Relaxed surfaces of HfPd7 (Fm-3m)

Miller indices refer to the conventional cell with roughly a = 7.9 Å. A slab's termination, or an adsorbate's site, needn't be the most stable one. Unless it was free, the lattice is the bulk crystal's, which may come from another functional.

A (111) slab (3 Hf and 21 Pd atoms), relaxed in r2SCAN with the first 8 atoms held:
24
Lattice="5.5828 0 0 -2.7914 4.8348 0 0 0 26.3958" pbc="T T F"
Pd 0 1.612 12.058
Pd 2.791 1.612 12.058
Pd -1.396 4.029 12.058
Pd 1.396 4.029 12.058
Pd 1.396 0.806 14.337
Pd 4.187 0.806 14.337
Hf 0 3.223 14.337
Pd 2.791 3.223 14.337
Pd 1.39 0.803 7.525
Pd 4.193 0.803 7.525
Pd 2.791 3.23 7.525
Pd 0 3.223 7.564
Hf 0 0 9.648
Pd 2.791 0.005 9.797
Pd 1.4 2.415 9.797
Pd 4.182 2.415 9.797
Pd 0 0 16.641
Pd 2.791 0.002 16.641
Pd 1.398 2.416 16.641
Pd 4.185 2.416 16.641
Hf 2.791 1.612 18.776
Pd 0 1.605 18.928
Pd -1.401 4.032 18.928
Pd 1.401 4.032 18.928

A (100) slab (3 Hf and 21 Pd atoms), relaxed in r2SCAN with the first 8 atoms held:
24
Lattice="5.5828 0 0 0 5.5828 0 0 0 24.8691" pbc="T T F"
Pd 0 0 11.448
Pd 2.791 0 11.448
Pd 0 2.791 11.448
Hf 2.791 2.791 11.448
Pd 1.396 1.396 13.421
Pd 4.187 1.396 13.421
Pd 1.396 4.187 13.421
Pd 4.187 4.187 13.421
Pd 2.791 0 7.473
Pd 0 2.791 7.473
Pd 2.791 2.791 7.499
Hf 0 0 7.659
Pd 1.394 1.394 9.441
Pd 4.188 1.394 9.441
Pd 1.394 4.188 9.441
Pd 4.188 4.188 9.441
Pd 2.791 0 15.382
Pd 0 2.791 15.382
Pd 2.791 2.791 15.38
Hf 0 0 15.518
Pd 1.388 1.388 17.313
Pd 4.195 1.388 17.313
Pd 1.388 4.195 17.313
Pd 4.195 4.195 17.313

A (110) slab (4 Hf and 28 Pd atoms), relaxed in r2SCAN:
32
Lattice="5.5828 0 0 0 7.8953 0 0 0 26.1656" pbc="T T F"
Pd 1.42 2.033 7.629
Pd 4.163 2.033 7.629
Pd 0 3.983 8.894
Pd 2.791 0.023 8.958
Hf 2.791 3.827 8.967
Pd 0 7.876 8.983
Pd 1.417 5.892 10.204
Pd 4.166 5.892 10.204
Pd 1.384 1.986 10.333
Pd 4.198 1.986 10.333
Hf 0 7.848 11.644
Pd 0 3.981 11.684
Pd 2.791 3.967 11.699
Pd 2.791 7.878 11.703
Pd 1.396 1.978 13.094
Pd 4.187 1.978 13.094
Pd 1.395 5.926 13.071
Pd 4.188 5.926 13.071
Pd 0 0.019 14.467
Pd 2.791 0.033 14.481
Pd 0 3.931 14.463
Hf 2.791 3.9 14.521
Pd 1.407 5.933 15.832
Pd 4.176 5.933 15.832
Pd 1.374 1.945 15.962
Pd 4.208 1.945 15.962
Pd 2.791 3.928 17.183
Pd 0 3.97 17.207
Hf 0 7.775 17.199
Pd 2.791 0.035 17.272
Pd 1.372 5.981 18.536
Pd 4.211 5.981 18.536

A (331) slab (6 Hf and 42 Pd atoms), relaxed in r2SCAN with the first 20 atoms held:
48
Lattice="5.5828 0 0 2.7914 12.1674 0 0 0 25.8678" pbc="T T F"
Pd 1.396 2.241 11.123
Pd 4.187 2.241 11.123
Pd 2.791 8.325 11.123
Pd 5.583 8.325 11.123
Hf 2.791 4.483 12.028
Pd 5.583 4.483 12.028
Pd 4.187 10.566 12.028
Pd 6.978 10.566 12.028
Pd 2.791 0.64 12.934
Pd 5.583 0.64 12.934
Pd 4.187 6.724 12.934
Pd 6.978 6.724 12.934
Pd 1.396 2.882 13.84
Pd 4.187 2.882 13.84
Pd 2.791 8.965 13.84
Hf 5.583 8.965 13.84
Pd 2.791 5.123 14.745
Pd 5.583 5.123 14.745
Pd 4.187 11.207 14.745
Pd 6.978 11.207 14.745
Pd 2.791 11.561 7.652
Pd 5.583 11.601 7.663
Pd 2.791 7.666 8.402
Pd 1.391 1.651 8.454
Pd 4.192 1.651 8.454
Hf 5.583 7.727 8.612
Pd 4.199 9.848 9.232
Pd 6.967 9.848 9.232
Pd 5.583 3.846 9.34
Pd 2.791 3.884 9.386
Hf 5.583 0.074 10.139
Pd 4.202 6.088 10.125
Pd 6.964 6.088 10.125
Pd 5.583 12.151 10.258
Pd 4.195 7.372 15.63
Pd 6.97 7.372 15.63
Pd 2.791 1.319 15.665
Hf 5.583 1.258 15.732
Pd 5.583 9.598 16.521
Pd 1.393 3.513 16.571
Pd 4.189 3.513 16.571
Pd 2.791 9.606 16.585
Hf 2.791 5.855 17.345
Pd 5.583 5.691 17.445
Pd 4.164 11.893 17.357
Pd 7.002 11.893 17.357
Pd 4.167 7.872 18.278
Pd 6.999 7.872 18.278
